Relaxed structures from a DFT study of these cases:
- Sn on In's site with added H near the interface of amorphous Al2O3 on amorphous In3GaZn2O8
- Sn on In's site near the interface of amorphous Al2O3 on amorphous In3GaZn2O8

They can include metastable forms and reference structures, such as a clean host or a free molecule. Learned potentials proposed many of the starting structures, and made any amorphous part.

A periodic cell (Al52Ga10In29O158SnZn20, net moment 1 μB), relaxed in r2SCAN:
270
Lattice="11 0 0 0 11 0 0 0 26.1985" pbc="T T T"
O 7.54 9.477 0.249
O 0.339 10.074 0.203
In 8.234 3.526 0.405
In 2.551 3.748 0.649
O 5.541 7.166 0.627
Zn 6.938 0.246 0.804
Zn 3.593 0.349 0.773
O 9.225 5.193 1.004
Ga 5.727 5.275 1.054
In 3.463 7.461 1.103
In 9.398 9.114 1.085
O 5.975 3.191 1.163
O 1.312 7.737 1.159
O 3.849 5.224 1.419
In 0.094 6.028 1.43
Zn 0.03 2.423 1.639
O 9.157 2.255 1.735
O 3.275 9.683 1.736
O 3.295 2.044 1.917
Zn 1.337 9.724 1.957
O 1.028 3.983 2.276
O 5.873 0.12 2.432
O 9.448 7.5 2.42
O 0.864 0.795 2.57
O 8.872 10.529 2.576
Zn 8.459 5.74 2.711
In 5.333 2.118 2.811
O 6.525 5.637 2.761
O 3.934 7.272 3.169
Zn 4.125 5.202 3.419
Ga 10.335 0.098 3.532
Ga 2.341 1.547 3.474
Zn 8.845 2.735 3.557
O 0.571 6.517 3.631
O 0.259 9.445 3.643
In 4.285 9.459 3.568
O 7.148 1.936 4.017
O 9.427 4.517 4.023
Ga 10.203 7.748 4.13
In 7.283 10.688 4.14
O 4.722 3.544 4.209
O 6.157 8.936 4.214
O 3.587 0.396 4.266
In 0.64 4.439 4.327
Zn 2.317 7.134 4.309
O 10.062 1.531 4.612
In 6.416 6.901 4.579
O 2.655 5.297 4.825
O 1.772 2.58 4.892
O 8.545 7.156 5.028
O 2.979 8.725 5.241
Zn 1.202 9.494 5.38
O 8.877 10.181 5.548
In 6.309 2.943 5.649
O 6.851 5.026 5.704
O 10.863 8.114 5.916
Zn 4.316 0.506 6.043
O 6.384 0.428 6.102
In 8.959 5.042 6.064
In 3.146 3.894 6.185
O 0.099 4.842 6.332
O 5.206 6.985 6.32
In 9.136 1.072 6.455
Zn 1.171 1.572 6.515
O 4.52 2.371 6.61
O 8.145 2.973 6.762
In 8.881 8.448 6.851
O 1.338 10.646 6.873
Zn 0.392 6.579 7.081
In 3.888 8.271 7.159
Zn 5.867 5.513 7.351
O 10.631 1.808 7.609
O 2.102 2.854 7.713
O 9.355 6.477 7.664
O 4.382 10.335 7.651
O 1.798 7.77 7.893
O 7.159 8.85 8.026
Sn 6.414 10.784 8.049
O 4.183 4.712 8.084
Ga 0.946 9.489 8.221
O 8.297 0.506 8.352
In 3.969 2.556 8.698
O 10.18 9.194 8.793
O 5.941 1.681 8.861
In 7.774 2.813 8.858
O 6.841 4.827 8.936
In 0.386 3.038 9.079
Zn 8.657 5.619 9.256
O 4.379 8.078 9.291
O 9.471 3.873 9.679
Zn 2.283 7.492 9.828
O 1.783 9.675 9.87
In 3.909 10.127 9.922
O 3.219 1.101 10.006
In 6.573 8.205 10.007
In 9.294 0.065 10.129
In 4.84 5.194 10.072
O 6.068 10.287 10.103
Ga 10.177 8.062 10.342
O 10.809 1.408 10.444
O 1.863 3.724 10.38
O 8.511 7.22 10.412
O 0.535 6.894 10.617
Zn 1.443 0.46 10.682
O 4.66 3.222 10.703
O 7.955 1.684 10.819
Zn 5.978 1.649 10.93
O 3.218 6.307 11.064
O 6.033 6.474 11.195
O 9.878 9.523 11.518
Ga 3.015 2.721 11.56
In 9.289 2.911 11.822
In 1.45 5.291 11.843
O 3.732 9.553 12.031
Zn 7.91 6.333 12.129
O 2.098 1.277 12.335
In 4.5 7.486 12.3
O 10.864 4.006 12.426
O 7.985 4.484 12.583
O 6.27 8.643 12.582
O 5.297 1.255 12.691
O 2.925 4.06 12.836
Zn 5.476 10.377 12.848
O 10.01 1.397 13.308
Ga 9.916 8.957 13.291
O 8.691 7.553 13.477
Ga 0.83 1.433 13.615
O 0.616 8.365 13.727
In 2.436 9.466 13.65
O 0.933 5.649 14.033
O 3.411 7.539 14.002
Ga 5.877 2.075 14.209
O 5.685 3.917 14.23
Al 10.962 4.218 14.155
Al 7.545 4.203 14.271
Zn 3.843 4.494 14.362
O 7.689 2.404 14.485
In 7.124 8.5 14.544
O 1.291 10.941 14.59
O 0.929 2.875 14.745
O 6.317 10.431 14.678
O 9.391 9.912 14.81
Al 0.745 7.082 14.948
O 9.443 4.492 15.026
In 9.137 1.07 15.217
O 7.278 5.7 15.337
O 3.055 9.39 15.72
O 5.228 1.573 15.924
O 4.037 5.769 15.895
Al 8.961 5.969 15.949
O 10.2 7.248 15.851
Al 3.634 7.641 15.851
O 5.613 7.682 15.917
O 1.915 6.898 16.223
Al 6.127 0.063 16.29
O 2.995 3.529 16.288
Al 9.752 8.954 16.302
Al 1.809 10.523 16.279
Al 5.762 5.85 16.371
Al 1.219 2.645 16.507
O 8.067 8.455 16.608
O 10.38 2.059 16.697
Al 2.362 5.199 16.688
O 7.812 0.39 16.789
O 2.049 1.144 16.885
O 0.267 9.722 16.941
Al 4.523 2.87 16.957
O 0.63 4.322 17.035
O 5.723 4.181 17.21
Al 9.764 3.584 17.388
O 5.478 9.848 17.39
O 8.872 5.166 17.527
Al 6.523 8.279 17.475
O 8.024 2.887 17.821
O 3.845 7.756 17.86
O 6.599 6.416 17.951
Al 7.247 4.459 18.108
O 2.572 10.261 18.221
Al 7.897 1.232 18.341
Al 4.071 9.411 18.346
O 2.53 5.314 18.445
O 4.19 2.042 18.457
Al 2.524 1.144 18.718
Al 0.812 9.633 18.68
O 1.413 2.59 18.806
Al 2.689 6.975 18.944
Al 1.085 4.389 19.079
O 6.447 0.622 19.164
O 10.177 3.508 19.183
O 1.306 8.013 19.162
O 6.8 8.566 19.235
O 10.13 9.112 19.284
O 9.306 0.9 19.367
O 0.015 5.772 19.445
Al 10.865 1.869 19.537
O 0.768 0.226 19.562
Al 7.183 6.833 19.681
O 7.472 4.763 19.863
Al 10.637 7.457 19.91
Al 5.054 1.572 19.971
Al 9.407 5.058 19.952
O 8.895 6.83 20.03
O 4.504 9.388 20.139
Al 6.352 10.02 20.284
Al 9.451 10.374 20.27
O 3.324 0.91 20.407
O 3.399 6.808 20.549
O 1.807 4.337 20.902
O 5.9 6.422 20.862
O 5.886 2.865 20.967
O 7.94 10.236 21.072
O 0.41 1.926 21.278
Al 6.105 4.668 21.314
Al 4.794 7.796 21.295
O 5.54 0.395 21.387
Al 0.924 0.213 21.471
O 2.048 9.845 21.549
Al 3.765 10.51 21.485
O 9.806 4.658 21.633
Al 2.911 5.523 21.643
O 0.118 7.451 21.626
O 10.38 10.428 21.747
O 6.134 8.812 21.969
Al 1.341 3.12 22.091
O 4.332 4.602 22.205
Al 6.475 1.707 22.303
Al 1.667 8.175 22.392
Al 0.077 5.777 22.529
O 3.592 8.29 22.586
O 8.139 2.303 22.688
Al 7.519 9.594 22.66
O 7.148 4.872 22.827
O 1.854 6.323 22.809
O 2.735 2.434 23.004
Al 8.784 4.104 22.973
O 0.606 4.063 23.34
O 3.949 10.93 23.3
O 0.988 0.438 23.44
Al 10.41 10.009 23.441
Al 4.112 3.424 23.516
O 8.937 8.911 23.479
O 6.996 0.099 23.572
O 5.555 2.407 23.688
O 9.785 5.901 23.776
Al 2.622 0.883 23.884
O 0.707 8.819 23.863
O 4.956 6.436 24.091
Al 6.506 5.765 24.239
Al 4.1 7.909 24.215
Al 8.508 1.511 24.261
Al 9.201 7.389 24.428
Al 5.378 10.805 24.355
O 9.799 0.331 24.574
O 9.304 3.369 24.6
O 5.344 9.1 24.821
O 7.506 7.116 24.85
Al 0.033 3.86 24.973
O 3.977 3.398 25.3
O 2.774 8.051 25.349
Al 0.501 0.618 25.366
O 2.321 0.649 25.564
Al 5.655 2.595 25.597
O 6.551 4.601 25.577
Al 0.981 8.414 25.626
O 7.431 1.791 25.657
O 5.159 0.77 25.832
O 10.223 7.779 25.805
Al 6.508 8.217 25.836
O 0.408 2.338 25.872
O 0.994 4.959 25.971

A periodic cell (Al52Ga10In29O158SnZn20, charge +1), relaxed in r2SCAN:
270
Lattice="11 0 0 0 11 0 0 0 26.1985" pbc="T T T"
O 0.366 10.133 0.204
In 8.288 3.519 0.325
O 7.517 9.459 0.285
In 2.521 3.758 0.615
O 5.558 7.123 0.623
Zn 6.87 0.21 0.847
Zn 3.561 0.365 0.773
O 9.246 5.203 0.986
Ga 5.722 5.236 1.061
In 3.486 7.462 1.113
In 9.396 9.163 1.114
O 5.945 3.181 1.175
O 1.341 7.78 1.187
O 3.843 5.208 1.442
In 0.098 6.081 1.415
Zn 10.995 2.481 1.601
O 9.127 2.286 1.743
O 3.277 9.703 1.746
O 3.288 2.052 1.933
Zn 1.334 9.765 1.956
O 1.021 4.01 2.268
O 9.423 7.526 2.441
O 5.815 0.108 2.501
O 0.797 0.835 2.558
O 8.845 10.569 2.591
Zn 8.459 5.732 2.681
In 5.313 2.143 2.833
O 6.524 5.623 2.771
O 3.97 7.285 3.18
Ga 2.287 1.55 3.438
Zn 4.106 5.183 3.425
Ga 10.308 0.122 3.565
Zn 8.824 2.751 3.564
O 0.573 6.556 3.633
O 0.254 9.476 3.641
In 4.297 9.498 3.574
O 7.123 1.949 4.002
O 9.422 4.529 4.012
Ga 10.188 7.773 4.137
In 7.284 10.69 4.161
O 3.415 0.345 4.311
O 4.676 3.523 4.285
In 0.624 4.483 4.305
Zn 2.333 7.139 4.285
O 6.137 8.957 4.312
In 6.412 6.886 4.564
O 10.03 1.54 4.676
O 1.727 2.605 4.847
O 2.647 5.306 4.839
O 8.535 7.144 5.046
O 2.997 8.711 5.255
Zn 1.22 9.498 5.348
O 8.947 10.127 5.492
In 6.277 2.799 5.725
O 6.828 4.944 5.663
O 10.883 8.136 5.918
In 3.172 3.814 6.107
In 8.928 5.027 6.052
Zn 3.618 0.399 6.228
O 6.714 0.565 6.181
O 0.07 4.837 6.319
O 5.238 6.932 6.319
Zn 0.977 1.675 6.406
In 9.008 1.024 6.478
O 4.418 2.175 6.6
O 8.15 3.002 6.811
In 8.882 8.445 6.844
O 1.554 10.71 6.82
Zn 0.389 6.576 7.053
In 3.922 8.213 7.137
Zn 5.894 5.433 7.312
O 4.419 10.286 7.608
O 10.581 1.661 7.654
O 2.04 2.853 7.657
O 9.353 6.478 7.654
O 1.819 7.779 7.853
O 4.208 4.643 8.036
O 7.149 8.87 7.991
Sn 6.397 10.815 8.038
Ga 0.997 9.522 8.155
O 8.285 0.478 8.434
In 3.914 2.55 8.683
O 10.232 9.207 8.725
O 5.926 1.704 8.857
In 7.773 2.814 8.887
O 6.844 4.831 8.943
In 0.374 2.998 9.06
Zn 8.673 5.616 9.247
O 4.392 8.053 9.255
O 9.484 3.869 9.665
Zn 2.27 7.494 9.793
O 1.792 9.669 9.828
O 3.223 1.057 9.949
In 3.915 10.095 9.912
In 4.843 5.184 10.039
In 6.571 8.2 9.953
O 6.053 10.274 10.08
In 9.312 0.097 10.159
O 1.869 3.719 10.344
Ga 10.186 8.085 10.281
O 8.513 7.249 10.366
O 10.838 1.41 10.466
O 0.523 6.898 10.568
Zn 1.472 0.457 10.671
O 4.634 3.221 10.689
O 7.944 1.703 10.839
Zn 5.955 1.657 10.921
O 3.216 6.308 11.017
O 6.028 6.489 11.144
O 9.884 9.53 11.479
Ga 3.002 2.761 11.571
In 9.273 2.926 11.844
In 1.44 5.307 11.808
O 3.724 9.538 12.008
Zn 7.908 6.367 12.1
O 2.116 1.298 12.319
In 4.498 7.472 12.282
O 10.881 3.993 12.389
O 7.961 4.511 12.533
O 6.258 8.629 12.577
O 5.297 1.245 12.678
O 2.922 4.107 12.824
Zn 5.475 10.367 12.846
O 10.015 1.394 13.293
Ga 9.918 8.975 13.269
O 8.689 7.581 13.436
Ga 0.837 1.438 13.601
In 2.445 9.46 13.647
O 0.617 8.376 13.698
O 0.918 5.67 13.978
O 3.42 7.532 13.989
Al 10.967 4.228 14.118
Ga 5.879 2.083 14.189
O 5.682 3.924 14.197
Al 7.542 4.225 14.233
O 7.694 2.418 14.437
Zn 3.843 4.509 14.363
In 7.121 8.489 14.54
O 1.308 10.949 14.573
O 0.926 2.887 14.726
O 6.319 10.425 14.666
O 9.399 9.924 14.791
O 9.429 4.518 14.934
Al 0.739 7.087 14.92
In 9.128 1.082 15.207
O 7.273 5.719 15.307
O 3.049 9.382 15.709
O 10.19 7.25 15.818
Al 3.635 7.636 15.849
O 5.231 1.577 15.901
O 4.043 5.77 15.899
Al 8.967 5.951 15.913
O 5.613 7.686 15.918
O 1.909 6.884 16.195
Al 6.122 0.062 16.276
O 2.993 3.53 16.277
Al 9.752 8.957 16.281
Al 1.807 10.522 16.274
Al 5.771 5.854 16.368
Al 1.208 2.648 16.491
O 8.065 8.477 16.595
O 10.369 2.07 16.683
Al 2.359 5.197 16.69
O 7.803 0.402 16.779
O 2.032 1.145 16.88
Al 4.526 2.871 16.943
O 0.264 9.717 16.935
O 0.625 4.315 17.048
O 5.736 4.177 17.195
Al 9.764 3.567 17.437
O 5.478 9.853 17.387
O 8.87 5.14 17.482
Al 6.53 8.286 17.472
O 8.026 2.873 17.854
O 6.614 6.414 17.947
O 3.84 7.759 17.852
Al 7.256 4.453 18.105
O 2.57 10.257 18.209
Al 7.897 1.213 18.349
Al 4.074 9.412 18.349
O 4.191 2.029 18.437
O 2.529 5.315 18.443
Al 2.519 1.136 18.71
Al 0.809 9.623 18.678
O 1.407 2.58 18.82
Al 2.697 6.974 18.944
Al 1.097 4.381 19.094
O 6.452 0.601 19.184
O 10.168 3.499 19.227
O 1.307 8.001 19.161
O 6.812 8.563 19.234
O 10.136 9.1 19.299
O 9.31 0.882 19.375
O 0.014 5.75 19.488
O 0.773 0.213 19.573
Al 10.868 1.856 19.556
Al 7.196 6.83 19.677
Al 5.046 1.551 19.949
O 7.483 4.756 19.865
Al 10.648 7.447 19.93
Al 9.41 5.051 20.02
O 8.901 6.824 20.053
O 4.513 9.38 20.144
Al 6.363 10.002 20.301
Al 9.457 10.359 20.287
O 3.34 0.887 20.394
O 3.419 6.801 20.54
O 5.876 2.859 20.94
O 1.833 4.321 20.891
O 5.912 6.416 20.858
O 7.949 10.218 21.098
O 0.413 1.917 21.295
Al 6.094 4.667 21.302
Al 4.803 7.786 21.293
O 5.539 0.38 21.412
Al 0.925 0.202 21.479
Al 3.768 10.494 21.5
Al 2.932 5.512 21.63
O 0.14 7.439 21.643
O 2.054 9.843 21.569
O 9.76 4.677 21.726
O 10.387 10.415 21.765
O 6.149 8.789 21.968
Al 1.372 3.106 22.088
O 4.346 4.587 22.199
Al 6.417 1.72 22.267
Al 1.688 8.167 22.408
Al 0.133 5.776 22.571
O 3.617 8.293 22.59
O 8.108 2.174 22.694
Al 7.548 9.524 22.669
O 7.144 4.804 22.818
O 1.912 6.33 22.804
Al 8.708 3.905 22.918
O 2.765 2.405 22.98
O 0.677 4.075 23.323
O 3.945 10.909 23.33
O 0.98 0.432 23.464
Al 4.115 3.416 23.517
O 8.976 8.876 23.495
Al 10.446 9.997 23.461
O 7.018 0.003 23.644
O 5.555 2.381 23.691
Al 2.619 0.882 23.895
O 0.737 8.81 23.885
O 10.083 5.963 23.977
O 5.001 6.415 24.08
Al 8.345 1.256 24.245
Al 6.543 5.725 24.239
Al 4.114 7.871 24.215
Al 5.366 10.755 24.384
Al 9.276 7.386 24.488
O 9.781 0.298 24.589
O 9.273 3.487 24.566
O 5.359 9.053 24.832
Al 10.972 4.068 24.921
O 7.562 7.071 24.853
O 3.982 3.398 25.299
Al 0.472 0.708 25.366
O 2.8 8.046 25.363
O 2.301 0.763 25.584
Al 5.652 2.588 25.612
O 6.554 4.563 25.58
O 7.417 1.762 25.67
Al 1.008 8.451 25.652
O 0.349 2.451 25.837
Al 6.535 8.17 25.834
O 5.154 0.744 25.852
O 10.238 7.847 25.886
O 1.031 5.038 25.977

A periodic cell (Al52Ga10In29O158SnZn20, charge +1), relaxed in r2SCAN:
270
Lattice="11 0 0 0 11 0 0 0 26.1985" pbc="T T T"
O 0.375 10.125 0.206
In 8.303 3.5 0.319
O 7.536 9.445 0.266
In 2.536 3.745 0.608
O 5.575 7.112 0.62
Zn 6.897 0.201 0.824
Zn 3.568 0.368 0.771
O 9.266 5.178 0.992
Ga 5.74 5.224 1.059
In 3.498 7.446 1.1
In 9.405 9.145 1.112
O 5.974 3.17 1.168
O 1.353 7.77 1.188
O 3.856 5.203 1.421
In 0.114 6.067 1.428
Zn 0.026 2.478 1.593
O 9.157 2.26 1.729
O 3.291 9.697 1.734
O 3.302 2.057 1.924
Zn 1.351 9.747 1.955
O 1.04 4 2.283
O 9.438 7.506 2.436
O 5.863 0.105 2.472
O 0.863 0.833 2.556
O 8.863 10.546 2.594
Zn 8.466 5.726 2.674
In 5.332 2.117 2.816
O 6.538 5.617 2.772
O 3.962 7.272 3.171
Zn 4.102 5.181 3.405
Ga 10.347 0.139 3.502
Ga 2.337 1.57 3.467
Zn 8.835 2.747 3.539
O 0.575 6.539 3.642
O 0.253 9.475 3.64
In 4.301 9.477 3.556
O 7.147 1.937 4.025
O 9.424 4.522 4.022
Ga 10.194 7.761 4.136
O 4.713 3.538 4.225
O 6.155 8.937 4.242
In 7.287 10.687 4.16
O 3.565 0.4 4.274
In 0.635 4.453 4.319
Zn 2.33 7.142 4.287
O 10.047 1.538 4.616
In 6.41 6.894 4.562
O 2.656 5.306 4.83
O 1.764 2.588 4.894
O 8.535 7.163 5.046
O 2.984 8.73 5.234
Zn 1.208 9.503 5.362
O 8.853 10.18 5.58
In 6.309 2.941 5.653
O 6.848 5.022 5.705
O 10.855 8.135 5.919
Zn 4.307 0.508 6.04
O 6.375 0.433 6.108
In 8.955 5.056 6.054
In 3.147 3.883 6.168
O 0.093 4.852 6.326
O 5.215 6.986 6.32
In 9.135 1.076 6.456
Zn 1.164 1.576 6.51
O 4.52 2.37 6.617
O 8.143 2.973 6.767
In 8.868 8.447 6.858
O 1.345 10.65 6.863
Zn 0.392 6.589 7.061
In 3.893 8.272 7.145
Zn 5.863 5.508 7.347
O 10.631 1.796 7.619
O 4.383 10.331 7.643
O 2.099 2.859 7.705
O 9.355 6.48 7.666
O 1.803 7.775 7.876
O 7.156 8.851 8.049
Sn 6.41 10.784 8.048
O 4.181 4.715 8.082
Ga 0.946 9.491 8.203
O 8.294 0.499 8.35
In 3.961 2.559 8.698
O 10.18 9.201 8.783
O 5.941 1.682 8.856
In 7.772 2.813 8.859
O 6.839 4.824 8.93
In 0.388 3.034 9.082
Zn 8.655 5.616 9.252
O 4.378 8.082 9.278
O 9.469 3.869 9.666
Zn 2.278 7.496 9.814
O 1.778 9.672 9.856
In 3.904 10.121 9.915
O 3.223 1.09 9.991
In 6.567 8.217 10.031
In 9.312 0.07 10.108
In 4.835 5.186 10.069
O 6.059 10.296 10.099
Ga 10.169 8.064 10.329
O 10.823 1.4 10.439
O 1.875 3.724 10.366
O 8.502 7.225 10.398
O 0.525 6.894 10.589
Zn 1.456 0.457 10.682
O 4.659 3.216 10.696
O 7.96 1.672 10.806
Zn 5.978 1.63 10.921
O 3.213 6.31 11.044
O 6.024 6.472 11.176
O 9.86 9.529 11.497
Ga 3.017 2.728 11.566
In 9.278 2.899 11.828
In 1.448 5.294 11.827
O 3.723 9.544 12.02
Zn 7.915 6.329 12.117
O 2.103 1.282 12.331
In 4.493 7.477 12.294
O 10.872 3.986 12.39
O 7.961 4.475 12.539
O 6.266 8.639 12.546
O 5.297 1.247 12.679
O 2.93 4.076 12.825
Zn 5.465 10.369 12.848
O 10.01 1.388 13.299
Ga 9.911 8.969 13.279
O 8.683 7.566 13.445
Ga 0.83 1.428 13.613
O 0.61 8.364 13.702
In 2.435 9.459 13.65
O 0.919 5.654 13.988
O 3.413 7.529 13.995
Al 10.959 4.215 14.119
Ga 5.874 2.078 14.195
O 5.683 3.917 14.209
Al 7.546 4.206 14.242
Zn 3.841 4.493 14.364
O 7.689 2.402 14.453
In 7.117 8.479 14.535
O 1.292 10.937 14.584
O 0.921 2.879 14.734
O 6.307 10.406 14.666
O 9.392 9.914 14.8
O 9.425 4.507 14.94
Al 0.738 7.076 14.924
In 9.128 1.071 15.213
O 7.272 5.706 15.309
O 3.045 9.375 15.712
O 10.19 7.239 15.823
O 5.225 1.563 15.903
O 4.039 5.76 15.897
Al 8.963 5.944 15.918
Al 3.631 7.628 15.851
O 5.612 7.674 15.912
O 1.907 6.876 16.199
Al 6.118 0.049 16.276
O 2.99 3.519 16.28
Al 9.749 8.944 16.288
Al 1.802 10.511 16.28
Al 5.768 5.839 16.365
Al 1.207 2.638 16.497
O 8.063 8.46 16.595
O 10.368 2.058 16.689
Al 2.358 5.187 16.689
O 7.799 0.388 16.78
O 2.031 1.135 16.884
Al 4.523 2.858 16.945
O 0.26 9.705 16.942
O 0.623 4.305 17.053
O 5.732 4.165 17.197
Al 9.763 3.557 17.44
O 5.476 9.839 17.386
O 8.869 5.13 17.485
Al 6.527 8.272 17.47
O 8.024 2.861 17.853
O 6.611 6.402 17.945
O 3.841 7.749 17.851
Al 7.255 4.441 18.105
O 2.569 10.245 18.213
Al 7.896 1.201 18.349
Al 4.073 9.401 18.349
O 4.189 2.016 18.439
O 2.53 5.304 18.442
Al 2.518 1.124 18.714
Al 0.809 9.611 18.683
O 1.406 2.569 18.822
Al 2.698 6.963 18.943
Al 1.098 4.371 19.093
O 6.452 0.587 19.183
O 10.166 3.488 19.23
O 1.309 7.989 19.164
O 6.813 8.551 19.232
O 10.137 9.088 19.302
O 9.309 0.872 19.375
O 0.016 5.739 19.491
O 0.772 0.203 19.575
Al 10.868 1.846 19.558
Al 7.197 6.82 19.675
Al 5.046 1.536 19.949
O 7.485 4.744 19.865
Al 10.649 7.435 19.933
Al 9.411 5.041 20.021
O 8.902 6.812 20.054
O 4.515 9.368 20.142
Al 6.366 9.989 20.3
Al 9.46 10.35 20.288
O 3.34 0.874 20.397
O 3.424 6.79 20.537
O 5.88 2.845 20.935
O 1.838 4.31 20.89
O 5.915 6.403 20.855
O 7.952 10.205 21.096
O 0.416 1.908 21.296
Al 6.098 4.655 21.297
Al 4.807 7.774 21.289
O 5.542 0.366 21.411
Al 0.928 0.194 21.481
Al 3.769 10.478 21.501
Al 2.938 5.5 21.626
O 0.142 7.426 21.646
O 2.054 9.83 21.566
O 9.764 4.669 21.729
O 10.39 10.406 21.766
O 6.154 8.775 21.964
Al 1.38 3.095 22.087
O 4.353 4.575 22.194
Al 6.423 1.707 22.259
Al 1.693 8.157 22.407
Al 0.143 5.764 22.57
O 3.623 8.287 22.585
O 8.116 2.156 22.687
Al 7.555 9.507 22.666
O 7.149 4.788 22.812
O 1.922 6.322 22.8
Al 8.71 3.886 22.913
O 2.774 2.394 22.975
O 0.69 4.067 23.322
O 3.949 10.896 23.329
O 0.988 0.423 23.461
Al 4.126 3.404 23.511
O 8.985 8.859 23.491
Al 10.452 9.983 23.46
O 7.026 10.985 23.641
O 5.566 2.369 23.684
Al 2.627 0.874 23.894
O 0.745 8.8 23.885
O 10.111 5.949 23.991
O 5.01 6.406 24.074
Al 8.351 1.233 24.235
Al 6.551 5.712 24.232
Al 4.122 7.861 24.209
Al 5.371 10.743 24.38
Al 9.29 7.371 24.487
O 9.79 0.284 24.586
O 9.28 3.484 24.559
O 7.574 7.055 24.845
O 5.368 9.041 24.829
Al 10.974 4.079 24.916
O 3.996 3.388 25.292
Al 0.479 0.702 25.363
O 2.808 8.035 25.358
O 2.307 0.759 25.581
Al 5.666 2.579 25.605
O 6.567 4.551 25.573
O 7.431 1.747 25.66
Al 1.016 8.441 25.652
O 5.16 0.737 25.843
O 0.354 2.447 25.829
Al 6.547 8.157 25.826
O 10.248 7.837 25.884
O 1.043 5.028 25.986
